Relaxed structures from a DFT study of Al in place of Zn at the 180° domain wall on (21-30) in wurtzite ZnO

They can include metastable forms and reference structures, such as a clean host or a free molecule. Learned potentials proposed many of the starting structures, and made any amorphous part.

The defect with the wall at one place (AlO108Zn107, charge +1), relaxed in r2SCAN+rVV10:
216
Lattice="10.3901 0 0 0 8.5351 0 -0.0003 3.0373 28.6637" pbc="T T T"
O 2.864 0.243 0.388
O 8.06 0.243 0.387
Zn 4.893 0.253 0.395
Zn 10.089 0.252 0.396
O 0.266 2.064 0.754
Zn 2.295 2.052 0.757
O 5.462 2.064 0.751
Zn 7.491 2.052 0.756
O 2.864 5.736 1.466
Zn 4.891 5.739 1.473
O 8.061 5.736 1.465
Zn 10.087 5.737 1.477
O 0.289 7.564 1.799
Zn 2.263 7.559 1.783
O 5.485 7.564 1.795
Zn 7.46 7.559 1.781
O 2.885 2.686 2.507
Zn 4.858 2.686 2.493
O 8.081 2.686 2.505
Zn 10.054 2.685 2.497
O 0.289 4.51 2.872
Zn 2.262 4.514 2.852
O 5.485 4.51 2.864
Zn 7.458 4.513 2.85
O 2.883 8.175 3.558
Zn 4.855 8.176 3.552
O 8.08 8.174 3.556
Zn 10.05 8.175 3.557
O 0.286 1.468 3.922
Zn 2.258 1.465 3.91
O 5.482 1.468 3.914
Zn 7.454 1.464 3.907
O 2.883 5.12 4.628
Zn 4.855 5.121 4.617
O 8.081 5.12 4.624
Zn 10.052 5.119 4.628
O 0.287 6.952 4.973
Zn 2.26 6.953 4.954
O 5.482 6.952 4.964
Zn 7.455 6.951 4.951
O 2.882 2.077 5.681
Zn 4.855 2.076 5.663
O 8.079 2.075 5.676
Zn 10.051 2.075 5.672
Zn 2.256 3.905 6.025
O 5.48 3.904 6.035
Zn 7.454 3.903 6.021
O 0.283 3.904 6.056
O 2.881 7.563 6.73
Zn 4.854 7.561 6.713
O 8.078 7.56 6.726
Zn 10.049 7.559 6.723
O 0.282 0.855 7.098
Zn 2.255 0.855 7.073
O 5.476 0.855 7.084
Zn 7.449 0.851 7.066
O 2.874 4.513 7.806
Zn 4.849 4.515 7.78
O 8.078 4.51 7.798
Zn 10.05 4.511 7.808
Zn 2.249 6.347 8.12
O 5.475 6.344 8.137
Zn 7.447 6.341 8.114
O 0.279 6.348 8.158
Zn 4.846 1.466 8.826
O 8.067 1.458 8.844
Zn 10.035 1.465 8.836
O 2.873 1.463 8.854
O 0.274 3.286 9.249
Zn 2.246 3.287 9.185
O 5.463 3.293 9.206
Zn 7.433 3.283 9.172
O 2.874 6.959 9.9
Zn 4.85 6.952 9.886
O 8.074 6.954 9.891
Zn 10.044 6.967 9.904
Zn 2.25 8.781 10.248
Zn 7.437 8.773 10.237
O 0.277 8.803 10.288
O 5.465 8.781 10.255
O 2.856 3.897 10.983
Zn 4.843 3.912 10.954
O 8.068 3.887 10.954
Zn 10.028 3.912 10.981
Zn 7.473 5.716 11.25
O 0.247 5.726 11.306
Zn 2.274 5.734 11.263
O 5.45 5.729 11.291
O 2.829 9.4 12.026
Zn 4.877 9.406 11.987
O 8.055 9.392 11.996
Zn 10.067 9.422 12.011
Zn 2.309 2.669 12.346
Zn 7.447 2.657 12.316
O 5.422 2.687 12.367
O 0.196 2.735 12.532
Zn 5.506 6.345 13.143
O 7.547 6.317 13.134
Zn 0.296 6.352 13.15
O 2.316 6.32 13.15
Zn 2.91 8.121 13.516
Zn 8.074 8.135 13.496
O 10.114 8.148 13.518
O 4.933 8.154 13.503
Al 0.371 3.304 14.213
Zn 5.534 3.302 14.224
O 7.551 3.282 14.182
O 2.172 3.311 14.257
O 10.171 4.957 14.505
Zn 2.955 5.131 14.545
O 4.907 5.112 14.54
Zn 8.137 5.098 14.515
Zn 0.357 8.793 15.238
O 2.319 8.791 15.249
Zn 5.55 8.787 15.244
O 7.529 8.791 15.245
O 10.173 2.183 15.462
Zn 2.96 2.065 15.622
O 4.91 2.08 15.593
Zn 8.143 2.075 15.581
Zn 0.357 5.744 16.311
O 2.318 5.733 16.294
Zn 5.564 5.738 16.305
O 7.543 5.724 16.269
O 4.93 7.561 16.642
O 10.116 7.568 16.618
Zn 2.96 7.559 16.663
Zn 8.137 7.556 16.659
O 7.54 2.674 17.332
Zn 0.357 2.7 17.367
O 2.318 2.688 17.352
Zn 5.561 2.683 17.37
Zn 2.96 4.517 17.717
O 4.931 4.512 17.692
Zn 8.134 4.511 17.712
O 10.11 4.518 17.68
Zn 0.351 8.161 18.413
O 2.32 8.169 18.402
Zn 5.542 8.167 18.423
O 7.516 8.162 18.402
O 10.11 9.997 18.716
Zn 2.948 9.997 18.774
O 4.92 9.999 18.751
Zn 8.134 9.989 18.771
Zn 0.344 5.12 19.471
O 2.315 5.12 19.455
Zn 5.537 5.12 19.478
O 7.51 5.116 19.454
Zn 2.939 6.949 19.83
O 4.911 6.948 19.812
Zn 8.133 6.944 19.831
O 10.106 6.948 19.801
Zn 0.336 10.599 20.516
O 2.307 10.603 20.513
Zn 5.535 10.604 20.535
O 7.508 10.602 20.512
Zn 2.934 3.897 20.88
O 4.906 3.897 20.864
Zn 8.13 3.897 20.88
O 10.103 3.894 20.853
Zn 0.335 7.554 21.584
O 2.306 7.556 21.573
Zn 5.53 7.556 21.59
O 7.503 7.555 21.573
Zn 2.93 9.386 21.94
O 4.903 9.385 21.927
Zn 8.126 9.384 21.941
O 10.099 9.385 21.914
Zn 0.332 4.503 22.633
O 2.304 4.506 22.626
Zn 5.527 4.506 22.64
O 7.5 4.506 22.625
Zn 2.929 6.335 22.994
O 4.902 6.334 22.983
Zn 8.124 6.334 22.995
O 10.097 6.333 22.977
Zn 0.329 9.99 23.695
O 2.302 9.992 23.69
Zn 5.524 9.992 23.704
O 7.499 9.991 23.69
Zn 2.929 3.287 24.043
O 4.901 3.288 24.036
Zn 8.125 3.287 24.042
O 10.096 3.287 24.032
Zn 0.331 6.943 24.748
O 2.303 6.942 24.745
O 7.499 6.941 24.745
Zn 5.527 6.945 24.752
Zn 2.93 8.769 25.104
O 4.901 8.771 25.102
Zn 8.126 8.768 25.104
O 10.097 8.771 25.096
Zn 0.327 3.894 25.807
O 2.3 3.899 25.796
Zn 5.523 3.895 25.81
O 7.496 3.898 25.795
Zn 2.927 5.723 26.166
O 4.899 5.723 26.155
Zn 8.123 5.723 26.166
O 10.095 5.723 26.153
Zn 0.326 9.383 26.874
O 2.3 9.379 26.863
Zn 5.522 9.384 26.876
O 7.496 9.379 26.863
Zn 2.893 11.205 27.186
O 4.92 11.207 27.195
Zn 8.09 11.205 27.185
O 10.117 11.207 27.194
O 2.323 6.344 27.909
O 7.519 6.345 27.908
Zn 0.294 6.355 27.903
Zn 5.49 6.357 27.903
Zn 2.892 8.155 28.264
O 4.92 8.165 28.271
Zn 8.089 8.156 28.264
O 10.118 8.165 28.273

The defect with the wall at one place (AlO108Zn107, charge +1), relaxed in r2SCAN+rVV10:
216
Lattice="10.3901 0 0 0 8.5351 0 -0.0003 3.0373 28.6637" pbc="T T T"
O 2.865 0.243 0.389
O 8.061 0.243 0.389
Zn 4.894 0.253 0.396
Zn 10.09 0.252 0.396
O 0.267 2.064 0.754
Zn 2.296 2.052 0.757
O 5.463 2.064 0.752
Zn 7.492 2.052 0.757
O 2.865 5.736 1.464
Zn 4.892 5.738 1.472
O 8.062 5.736 1.464
Zn 10.088 5.737 1.475
O 0.29 7.564 1.799
Zn 2.265 7.558 1.783
O 5.486 7.564 1.796
Zn 7.461 7.558 1.783
O 2.887 2.685 2.507
Zn 4.859 2.685 2.494
O 8.083 2.684 2.506
Zn 10.055 2.684 2.498
Zn 2.263 4.513 2.85
Zn 7.46 4.513 2.849
O 0.29 4.509 2.869
O 5.486 4.51 2.861
O 2.885 8.173 3.558
Zn 4.857 8.175 3.554
O 8.081 8.172 3.558
Zn 10.052 8.174 3.558
O 0.288 1.467 3.922
Zn 2.26 1.464 3.91
O 5.484 1.466 3.915
Zn 7.456 1.463 3.908
O 2.886 5.121 4.625
Zn 4.857 5.122 4.614
O 8.083 5.12 4.622
Zn 10.054 5.119 4.625
O 0.289 6.952 4.975
Zn 2.263 6.953 4.956
O 5.484 6.952 4.967
Zn 7.458 6.951 4.956
O 2.885 2.075 5.681
Zn 4.858 2.073 5.665
O 8.082 2.073 5.678
Zn 10.054 2.073 5.674
Zn 2.259 3.904 6.02
O 5.484 3.902 6.03
Zn 7.457 3.903 6.018
O 0.287 3.902 6.051
O 2.885 7.561 6.732
Zn 4.858 7.56 6.716
O 8.08 7.559 6.733
Zn 10.052 7.559 6.724
O 0.286 0.854 7.101
Zn 2.259 0.854 7.074
O 5.48 0.854 7.088
Zn 7.452 0.851 7.069
O 2.879 4.514 7.799
Zn 4.853 4.514 7.773
O 8.082 4.511 7.793
Zn 10.054 4.511 7.801
Zn 2.255 6.345 8.125
O 5.481 6.341 8.14
Zn 7.455 6.339 8.127
O 0.283 6.346 8.159
Zn 4.852 1.462 8.834
O 8.071 1.46 8.849
Zn 10.041 1.461 8.843
O 2.877 1.463 8.855
O 0.279 3.287 9.242
Zn 2.25 3.29 9.177
O 5.469 3.295 9.198
Zn 7.44 3.289 9.171
O 8.076 6.945 9.907
O 2.879 6.954 9.904
Zn 4.853 6.952 9.882
Zn 10.046 6.967 9.9
Zn 2.25 8.776 10.239
Zn 7.436 8.768 10.23
O 0.278 8.802 10.295
O 5.466 8.779 10.262
Zn 4.845 3.907 10.942
O 2.861 3.899 10.972
O 8.071 3.897 10.952
Zn 10.031 3.906 10.971
O 0.282 5.723 11.315
Zn 2.252 5.737 11.292
O 5.477 5.728 11.309
Zn 7.447 5.725 11.301
O 2.859 9.392 12.034
Zn 4.847 9.381 12.018
O 8.074 9.38 12.007
Zn 10.035 9.395 12.042
Zn 2.303 2.669 12.325
O 5.422 2.678 12.349
Zn 7.443 2.656 12.295
O 0.195 2.732 12.519
Zn 4.884 6.366 13.04
Zn 10.088 6.36 13.044
O 2.852 6.334 13.057
O 8.084 6.336 13.062
Zn 2.291 8.142 13.412
Zn 7.489 8.149 13.395
O 0.256 8.164 13.432
O 5.464 8.168 13.419
Al 0.366 3.309 14.198
O 2.168 3.304 14.241
Zn 5.52 3.302 14.2
O 7.542 3.276 14.165
O 10.182 4.954 14.508
Zn 8.074 5.081 14.545
Zn 2.917 5.107 14.578
O 4.918 5.099 14.555
Zn 0.312 8.81 15.282
O 2.327 8.795 15.263
Zn 5.521 8.793 15.281
O 7.558 8.791 15.251
O 10.168 2.19 15.454
Zn 2.956 2.06 15.613
O 4.908 2.084 15.586
Zn 8.135 2.074 15.57
Zn 0.338 5.739 16.29
O 2.302 5.736 16.299
Zn 5.548 5.736 16.301
O 7.527 5.726 16.279
O 4.919 7.559 16.648
O 10.105 7.562 16.623
Zn 2.948 7.563 16.656
Zn 8.125 7.559 16.655
O 2.314 2.693 17.344
O 7.535 2.678 17.325
Zn 0.354 2.709 17.363
Zn 5.557 2.691 17.365
Zn 2.953 4.518 17.723
O 4.922 4.515 17.698
Zn 8.13 4.511 17.72
O 10.103 4.523 17.681
Zn 0.349 8.161 18.417
O 2.316 8.169 18.403
Zn 5.537 8.169 18.43
O 7.51 8.162 18.404
O 4.916 10.003 18.745
O 10.106 9.999 18.708
Zn 2.943 9.999 18.767
Zn 8.129 9.992 18.763
Zn 0.339 5.123 19.47
O 2.309 5.122 19.459
Zn 5.532 5.122 19.481
O 7.505 5.118 19.458
O 4.906 6.95 19.816
Zn 8.128 6.947 19.832
Zn 2.934 6.951 19.831
O 10.101 6.95 19.804
Zn 0.332 10.6 20.51
O 2.304 10.604 20.508
Zn 5.531 10.605 20.531
O 7.506 10.602 20.507
Zn 2.93 3.897 20.881
O 4.903 3.897 20.866
Zn 8.127 3.897 20.881
O 10.1 3.894 20.852
Zn 0.332 7.556 21.586
O 2.304 7.558 21.575
Zn 5.527 7.558 21.593
O 7.5 7.556 21.575
Zn 2.927 9.388 21.937
O 4.901 9.388 21.924
Zn 8.123 9.386 21.938
O 10.097 9.388 21.911
Zn 0.33 4.503 22.632
O 2.302 4.507 22.626
Zn 5.525 4.506 22.641
O 7.498 4.506 22.626
Zn 2.927 6.335 22.995
O 4.9 6.335 22.984
Zn 8.123 6.335 22.995
O 10.096 6.333 22.977
Zn 0.327 9.992 23.693
O 2.301 9.993 23.688
Zn 5.523 9.993 23.702
O 7.497 9.992 23.688
Zn 2.928 3.288 24.043
O 4.899 3.288 24.037
Zn 8.124 3.287 24.043
O 10.095 3.288 24.032
Zn 0.331 6.943 24.749
O 2.302 6.942 24.745
O 7.498 6.942 24.746
Zn 5.526 6.945 24.753
Zn 2.929 8.77 25.102
O 4.9 8.772 25.1
Zn 8.125 8.769 25.102
O 10.096 8.772 25.095
Zn 0.327 3.894 25.807
O 2.3 3.899 25.796
Zn 5.522 3.895 25.81
O 7.496 3.898 25.796
Zn 2.927 5.724 26.166
O 4.899 5.723 26.155
Zn 8.123 5.723 26.166
O 10.095 5.723 26.153
Zn 0.326 9.384 26.872
O 2.3 9.379 26.861
Zn 5.522 9.385 26.875
O 7.497 9.379 26.861
Zn 2.894 11.205 27.186
O 4.921 11.207 27.196
Zn 8.09 11.205 27.186
O 10.117 11.207 27.195
O 2.324 6.344 27.909
O 7.52 6.344 27.909
Zn 0.295 6.355 27.903
Zn 5.491 6.356 27.904
Zn 2.892 8.156 28.262
O 4.921 8.165 28.27
Zn 8.09 8.156 28.262
O 10.119 8.166 28.271

The defect with the wall at one place (AlO108Zn107, charge +1), relaxed in r2SCAN+rVV10:
216
Lattice="10.3901 0 0 0 8.5351 0 -0.0003 3.0373 28.6637" pbc="T T T"
O 2.867 0.243 0.392
O 8.063 0.243 0.393
Zn 4.896 0.252 0.4
Zn 10.092 0.251 0.4
O 0.27 2.064 0.754
Zn 2.299 2.053 0.758
O 5.466 2.064 0.754
Zn 7.495 2.053 0.758
O 2.868 5.736 1.468
Zn 4.895 5.738 1.477
O 8.065 5.736 1.468
Zn 10.091 5.737 1.478
O 0.293 7.563 1.802
Zn 2.268 7.558 1.786
O 5.489 7.563 1.8
Zn 7.464 7.559 1.787
O 2.89 2.685 2.507
Zn 4.862 2.685 2.496
O 8.086 2.685 2.508
Zn 10.058 2.684 2.498
O 0.293 4.509 2.872
Zn 2.267 4.512 2.853
O 5.49 4.509 2.866
Zn 7.463 4.513 2.853
O 2.889 8.172 3.562
Zn 4.86 8.174 3.558
O 8.085 8.172 3.562
Zn 10.055 8.173 3.561
O 0.292 1.466 3.921
Zn 2.264 1.463 3.908
O 5.487 1.466 3.916
Zn 7.459 1.464 3.91
O 2.889 5.118 4.627
Zn 4.861 5.12 4.62
O 8.086 5.12 4.627
Zn 10.057 5.118 4.627
O 0.292 6.95 4.977
Zn 2.266 6.95 4.958
O 5.488 6.951 4.971
Zn 7.462 6.951 4.959
O 2.889 2.074 5.678
Zn 4.862 2.074 5.666
O 8.085 2.075 5.679
Zn 10.057 2.073 5.671
Zn 2.264 3.902 6.024
O 5.487 3.902 6.038
Zn 7.46 3.904 6.025
O 0.29 3.902 6.052
O 2.888 7.556 6.735
Zn 4.862 7.558 6.721
O 8.085 7.559 6.735
Zn 10.057 7.555 6.728
O 0.289 0.852 7.095
Zn 2.263 0.85 7.067
O 5.485 0.852 7.086
Zn 7.457 0.852 7.069
O 2.884 4.51 7.803
Zn 4.858 4.513 7.783
O 8.085 4.513 7.801
Zn 10.057 4.51 7.801
Zn 2.26 6.341 8.129
O 5.484 6.342 8.148
Zn 7.458 6.343 8.13
O 0.286 6.344 8.164
O 2.883 1.459 8.845
Zn 4.856 1.461 8.83
O 8.075 1.465 8.847
Zn 10.045 1.46 8.835
O 0.284 3.283 9.24
Zn 2.26 3.283 9.185
O 5.474 3.291 9.21
Zn 7.445 3.291 9.183
O 2.88 6.947 9.911
Zn 4.855 6.952 9.893
O 8.08 6.955 9.91
Zn 10.052 6.96 9.909
Zn 2.255 8.776 10.231
Zn 7.443 8.781 10.233
O 0.281 8.801 10.284
O 5.473 8.783 10.262
Zn 4.834 3.898 10.95
O 2.855 3.879 10.979
O 8.079 3.9 10.963
Zn 10.041 3.911 10.96
O 0.284 5.724 11.33
Zn 2.256 5.721 11.292
O 5.465 5.722 11.316
Zn 7.434 5.727 11.283
O 2.86 9.396 12.014
Zn 4.841 9.389 12.01
O 8.084 9.402 12.01
Zn 10.047 9.377 12.031
Zn 7.434 2.678 12.335
Zn 2.246 2.673 12.382
O 5.484 2.682 12.377
O 0.219 2.728 12.544
O 2.867 6.318 13.079
Zn 4.849 6.339 13.074
O 8.089 6.331 13.057
Zn 10.056 6.336 13.08
O 0.265 8.148 13.418
Zn 2.301 8.151 13.391
O 5.453 8.16 13.401
Zn 7.474 8.151 13.362
O 2.85 3.281 14.127
Zn 4.872 3.317 14.106
O 8.22 3.335 14.071
Al 10.022 3.321 14.117
Zn 7.477 5.133 14.448
O 0.208 4.962 14.45
Zn 2.316 5.092 14.47
O 5.476 5.113 14.468
O 7.554 8.79 15.224
Zn 0.323 8.819 15.261
O 2.335 8.773 15.252
Zn 5.507 8.78 15.26
O 10.188 2.177 15.477
Zn 2.943 2.026 15.644
Zn 8.073 2.047 15.619
O 4.966 2.065 15.611
O 2.302 5.731 16.3
Zn 5.518 5.737 16.345
O 7.548 5.731 16.303
Zn 0.299 5.75 16.331
Zn 2.943 7.546 16.65
O 4.916 7.557 16.647
Zn 8.127 7.56 16.641
O 10.107 7.58 16.617
Zn 0.358 2.706 17.349
O 7.528 2.692 17.336
O 2.317 2.681 17.354
Zn 5.544 2.69 17.375
Zn 2.937 4.514 17.711
O 4.908 4.511 17.711
Zn 8.132 4.524 17.726
O 10.104 4.515 17.695
Zn 0.35 8.171 18.416
O 2.317 8.166 18.399
Zn 5.54 8.173 18.428
O 7.513 8.172 18.393
O 10.108 10.007 18.713
Zn 2.945 9.99 18.78
O 4.917 10.002 18.761
Zn 8.134 9.995 18.774
Zn 0.342 5.125 19.482
O 2.311 5.119 19.459
Zn 5.53 5.123 19.492
O 7.503 5.122 19.467
Zn 2.935 6.949 19.829
O 4.908 6.953 19.815
Zn 8.127 6.955 19.826
O 10.101 6.954 19.8
Zn 0.333 10.604 20.514
O 2.304 10.603 20.516
Zn 5.533 10.606 20.543
O 7.507 10.607 20.513
Zn 2.93 3.897 20.884
O 4.903 3.898 20.875
Zn 8.128 3.902 20.888
O 10.1 3.897 20.861
Zn 0.332 7.558 21.584
O 2.304 7.557 21.574
Zn 5.528 7.559 21.594
O 7.501 7.56 21.573
Zn 2.928 9.386 21.943
O 4.902 9.387 21.933
Zn 8.125 9.388 21.943
O 10.098 9.39 21.914
Zn 0.331 4.506 22.64
O 2.303 4.508 22.63
Zn 5.526 4.508 22.649
O 7.499 4.509 22.633
Zn 2.928 6.337 22.995
O 4.901 6.338 22.986
Zn 8.124 6.339 22.995
O 10.097 6.337 22.978
Zn 0.328 9.993 23.696
O 2.302 9.993 23.694
Zn 5.524 9.994 23.709
O 7.499 9.994 23.693
Zn 2.929 3.288 24.046
O 4.9 3.289 24.043
Zn 8.125 3.289 24.048
O 10.096 3.288 24.037
Zn 0.332 6.945 24.75
O 2.303 6.943 24.747
O 7.499 6.944 24.747
Zn 5.527 6.947 24.756
Zn 2.93 8.77 25.107
O 4.901 8.772 25.106
Zn 8.126 8.771 25.107
O 10.098 8.773 25.098
Zn 0.329 3.895 25.811
O 2.301 3.9 25.8
Zn 5.524 3.896 25.816
O 7.497 3.9 25.801
Zn 2.928 5.725 26.167
O 4.901 5.725 26.158
Zn 8.124 5.725 26.167
O 10.096 5.724 26.154
Zn 0.327 9.384 26.875
O 2.302 9.38 26.866
Zn 5.524 9.385 26.88
O 7.498 9.38 26.866
Zn 2.896 11.206 27.189
O 4.922 11.207 27.2
Zn 8.092 11.206 27.19
O 10.118 11.207 27.198
O 2.325 6.345 27.91
O 7.521 6.346 27.911
Zn 0.297 6.356 27.904
Zn 5.493 6.356 27.906
Zn 2.895 8.156 28.266
O 4.923 8.165 28.274
Zn 8.091 8.157 28.266
O 10.12 8.166 28.274

The defect with the wall at one place (AlO108Zn107, charge +1), relaxed in r2SCAN+rVV10:
216
Lattice="10.3901 0 0 0 8.5351 0 -0.0003 3.0373 28.6637" pbc="T T T"
O 2.868 0.245 0.39
O 8.064 0.245 0.393
Zn 4.897 0.252 0.397
Zn 10.093 0.252 0.399
O 0.272 2.063 0.756
Zn 2.301 2.054 0.758
O 5.468 2.062 0.754
Zn 7.496 2.054 0.761
O 2.871 5.737 1.467
Zn 4.898 5.737 1.476
O 8.067 5.737 1.471
Zn 10.094 5.737 1.479
O 0.296 7.564 1.801
Zn 2.271 7.56 1.785
O 5.492 7.563 1.798
Zn 7.467 7.56 1.788
O 2.895 2.686 2.507
Zn 4.867 2.685 2.496
O 8.09 2.686 2.51
Zn 10.062 2.685 2.499
O 0.298 4.51 2.872
Zn 2.272 4.514 2.853
O 5.494 4.51 2.867
Zn 7.468 4.514 2.857
O 2.895 8.174 3.559
Zn 4.866 8.176 3.555
O 8.09 8.174 3.563
Zn 10.061 8.175 3.56
O 0.297 1.468 3.922
Zn 2.27 1.465 3.909
O 5.493 1.467 3.918
Zn 7.465 1.466 3.914
O 2.896 5.121 4.627
Zn 4.868 5.122 4.62
O 8.092 5.121 4.631
Zn 10.063 5.12 4.628
O 0.299 6.952 4.975
Zn 2.273 6.953 4.955
O 5.495 6.953 4.969
Zn 7.469 6.953 4.96
O 2.896 2.076 5.678
Zn 4.87 2.076 5.667
O 8.092 2.076 5.684
Zn 10.064 2.075 5.673
Zn 2.271 3.904 6.023
O 5.495 3.904 6.039
Zn 7.468 3.905 6.03
O 0.298 3.903 6.053
O 2.896 7.561 6.731
Zn 4.87 7.562 6.718
O 8.092 7.562 6.736
Zn 10.064 7.559 6.725
O 0.297 0.855 7.099
Zn 2.271 0.854 7.069
O 5.493 0.855 7.089
Zn 7.465 0.855 7.077
O 2.892 4.513 7.8
Zn 4.867 4.514 7.784
O 8.092 4.512 7.809
Zn 10.064 4.512 7.802
Zn 2.268 6.344 8.122
O 5.493 6.344 8.144
Zn 7.466 6.345 8.13
O 0.295 6.346 8.16
O 2.891 1.464 8.846
Zn 4.865 1.465 8.832
Zn 10.052 1.464 8.837
O 8.083 1.466 8.857
O 0.292 3.288 9.243
Zn 2.268 3.289 9.183
O 5.482 3.295 9.213
Zn 7.454 3.293 9.194
O 2.888 6.954 9.902
Zn 4.862 6.955 9.886
O 8.088 6.956 9.91
Zn 10.059 6.964 9.901
Zn 2.265 8.78 10.234
Zn 7.452 8.781 10.246
O 0.289 8.802 10.287
O 5.481 8.784 10.264
O 2.867 3.889 10.976
Zn 4.849 3.9 10.958
O 8.084 3.9 10.981
Zn 10.046 3.916 10.962
O 0.292 5.731 11.324
Zn 2.264 5.732 11.282
O 5.474 5.73 11.309
Zn 7.442 5.734 11.287
O 2.864 9.397 12.016
Zn 4.845 9.395 12.005
O 8.083 9.389 12.027
Zn 10.044 9.378 12.025
Zn 7.444 2.67 12.349
Zn 2.248 2.676 12.359
O 5.492 2.684 12.381
O 0.221 2.731 12.535
O 2.876 6.332 13.065
Zn 4.858 6.337 13.066
O 8.09 6.336 13.062
Zn 10.054 6.337 13.068
O 0.295 8.152 13.432
Zn 2.273 8.162 13.417
O 5.47 8.168 13.419
Zn 7.439 8.157 13.419
O 2.876 3.284 14.121
Zn 4.849 3.297 14.133
O 8.251 3.292 14.125
Al 10.043 3.301 14.135
O 0.211 4.962 14.431
Zn 2.317 5.109 14.443
O 5.484 5.105 14.449
Zn 7.489 5.114 14.438
O 8.077 8.802 15.149
O 2.846 8.791 15.169
Zn 4.889 8.807 15.166
Zn 10.093 8.83 15.154
O 0.216 2.193 15.405
Zn 2.325 2.063 15.525
O 5.483 2.082 15.513
Zn 7.491 2.059 15.521
Zn 0.294 5.742 16.311
O 2.299 5.718 16.28
Zn 5.514 5.741 16.321
O 7.545 5.726 16.291
O 10.142 7.563 16.631
Zn 2.9 7.521 16.68
O 4.922 7.544 16.657
Zn 8.102 7.541 16.67
Zn 0.296 2.706 17.388
O 2.298 2.678 17.356
Zn 5.513 2.694 17.4
O 7.538 2.692 17.361
Zn 2.924 4.503 17.698
O 4.895 4.513 17.693
Zn 8.119 4.516 17.719
O 10.094 4.522 17.69
Zn 0.337 8.162 18.415
O 2.305 8.163 18.406
Zn 5.528 8.169 18.417
O 7.502 8.168 18.399
O 10.096 9.993 18.731
Zn 2.927 9.991 18.768
O 4.898 9.996 18.756
Zn 8.12 9.995 18.771
O 2.303 5.117 19.448
Zn 0.334 5.126 19.48
Zn 5.52 5.125 19.48
O 7.492 5.123 19.463
Zn 2.93 6.943 19.834
Zn 8.118 6.95 19.833
O 4.9 6.952 19.814
O 10.091 6.951 19.807
Zn 0.326 10.6 20.526
O 2.296 10.6 20.512
Zn 5.522 10.603 20.54
O 7.495 10.601 20.517
Zn 2.921 3.896 20.875
O 4.894 3.897 20.863
Zn 8.115 3.898 20.881
O 10.09 3.895 20.856
Zn 0.323 7.556 21.588
O 2.295 7.554 21.575
Zn 5.519 7.557 21.593
O 7.492 7.558 21.577
Zn 2.919 9.385 21.941
O 4.892 9.385 21.931
Zn 8.116 9.386 21.946
O 10.089 9.386 21.921
Zn 0.322 4.503 22.636
O 2.294 4.505 22.623
Zn 5.517 4.506 22.64
O 7.49 4.506 22.629
Zn 2.92 6.334 22.995
O 4.893 6.334 22.985
Zn 8.115 6.335 22.997
O 10.088 6.333 22.981
Zn 0.321 9.991 23.701
O 2.295 9.991 23.692
Zn 5.516 9.992 23.707
O 7.49 9.992 23.696
Zn 2.921 3.287 24.042
O 4.893 3.288 24.038
Zn 8.117 3.288 24.046
O 10.089 3.288 24.035
O 2.297 6.941 24.747
O 7.492 6.942 24.748
Zn 0.325 6.943 24.751
Zn 5.52 6.944 24.754
Zn 2.924 8.769 25.106
O 4.895 8.77 25.104
Zn 8.12 8.769 25.108
O 10.091 8.77 25.101
Zn 0.324 3.894 25.809
O 2.297 3.899 25.797
Zn 5.519 3.895 25.811
O 7.492 3.899 25.8
Zn 2.924 5.724 26.167
O 4.896 5.723 26.158
Zn 8.119 5.724 26.169
O 10.092 5.723 26.157
Zn 0.324 9.383 26.877
O 2.299 9.38 26.866
Zn 5.52 9.383 26.878
O 7.495 9.38 26.868
Zn 2.893 11.206 27.187
O 4.92 11.206 27.197
Zn 8.089 11.206 27.19
O 10.115 11.206 27.197
O 2.324 6.346 27.91
O 7.52 6.346 27.913
Zn 0.295 6.355 27.905
Zn 5.492 6.355 27.905
Zn 2.895 8.157 28.265
O 4.923 8.164 28.274
Zn 8.09 8.157 28.269
O 10.119 8.165 28.275
